Relaxed surfaces of Zr2MoIn (Fm-3m)

Miller indices refer to the conventional cell with roughly a = 6.9 Å. A slab's termination, or an adsorbate's site, needn't be the most stable one. Unless it was free, the lattice is the bulk crystal's, which may come from another functional.

A (110) slab (3 In, 3 Mo and 6 Zr atoms), relaxed in RPBE:
12
Lattice="4.9067 0 0 0 6.9392 0 0 0 19.9067" pbc="T T F"
In 0 3.47 7.302
Zr 2.453 1.673 7.545
Zr 2.453 5.266 7.545
Mo 0 0 7.753
In 2.453 0 9.953
Zr 0 1.734 9.953
Mo 2.453 3.47 9.953
Zr 0 5.205 9.953
Mo 0 0 12.153
Zr 2.453 1.673 12.362
Zr 2.453 5.266 12.362
In 0 3.47 12.605

A (110) slab with N added as an adsorbate (6 In, 6 Mo, 1 N and 12 Zr atoms), relaxed in RPBE with the first 16 atoms held:
25
Lattice="4.9067 6.9392 0 -4.9067 6.9392 0 0 0 19.9067" pbc="T T F"
In 0 3.47 6.052
In 0 10.409 6.052
Zr -2.453 5.266 6.295
Zr 2.453 5.266 6.295
Zr -2.453 8.612 6.295
Zr 2.453 8.612 6.295
Mo 0 0 6.503
Mo 0 6.939 6.503
Zr 0 1.734 8.703
Mo -2.453 3.47 8.703
Mo 2.453 3.47 8.703
Zr 0 5.205 8.703
In -2.453 6.939 8.703
In 2.453 6.939 8.703
Zr 0 8.673 8.703
Zr 0 12.144 8.703
Mo 0.089 6.939 10.896
Mo 4.714 6.939 10.978
Zr 2.406 5.248 11.141
Zr 2.406 8.63 11.141
Zr -2.41 5.307 11.247
Zr -2.41 8.572 11.247
In -0.004 3.421 11.291
In -0.004 10.457 11.291
N -3.413 6.939 11.983

A (110) slab with N added as an adsorbate (6 In, 6 Mo, 1 N and 12 Zr atoms), relaxed in RPBE with the first 16 atoms held:
25
Lattice="4.9067 6.9392 0 -4.9067 6.9392 0 0 0 19.9067" pbc="T T F"
In 0 3.47 6.052
In 0 10.409 6.052
Zr -2.453 5.266 6.295
Zr 2.453 5.266 6.295
Zr -2.453 8.612 6.295
Zr 2.453 8.612 6.295
Mo 0 0 6.503
Mo 0 6.939 6.503
Zr 0 1.734 8.703
Mo -2.453 3.47 8.703
Mo 2.453 3.47 8.703
Zr 0 5.205 8.703
In -2.453 6.939 8.703
In 2.453 6.939 8.703
Zr 0 8.673 8.703
Zr 0 12.144 8.703
Mo -4.804 6.939 10.927
Mo -0.103 6.939 10.927
Zr -2.453 5.01 11.147
Zr -2.453 8.867 11.15
Zr 2.453 5.373 11.183
Zr 2.453 8.508 11.182
In 0 3.468 11.358
In 0 10.407 11.358
N -2.453 6.938 11.691

A (110) slab (6 In, 6 Mo and 12 Zr atoms), relaxed in RPBE with the first 16 atoms held:
24
Lattice="4.9067 6.9392 0 -4.9067 6.9392 0 0 0 19.9067" pbc="T T F"
In 0 3.47 6.052
In 0 10.409 6.052
Zr -2.453 5.266 6.295
Zr 2.453 5.266 6.295
Zr -2.453 8.612 6.295
Zr 2.453 8.612 6.295
Mo 0 0 6.503
Mo 0 6.939 6.503
Zr 0 1.734 8.703
Mo -2.453 3.47 8.703
Mo 2.453 3.47 8.703
Zr 0 5.205 8.703
In -2.453 6.939 8.703
In 2.453 6.939 8.703
Zr 0 8.673 8.703
Zr 0 12.144 8.703
Mo -0.014 6.939 10.905
Mo 4.892 6.939 10.905
Zr -2.452 5.265 11.113
Zr 2.455 5.265 11.113
Zr -2.452 8.614 11.113
Zr 2.455 8.613 11.113
In -0.001 3.47 11.335
In -0.001 10.408 11.335
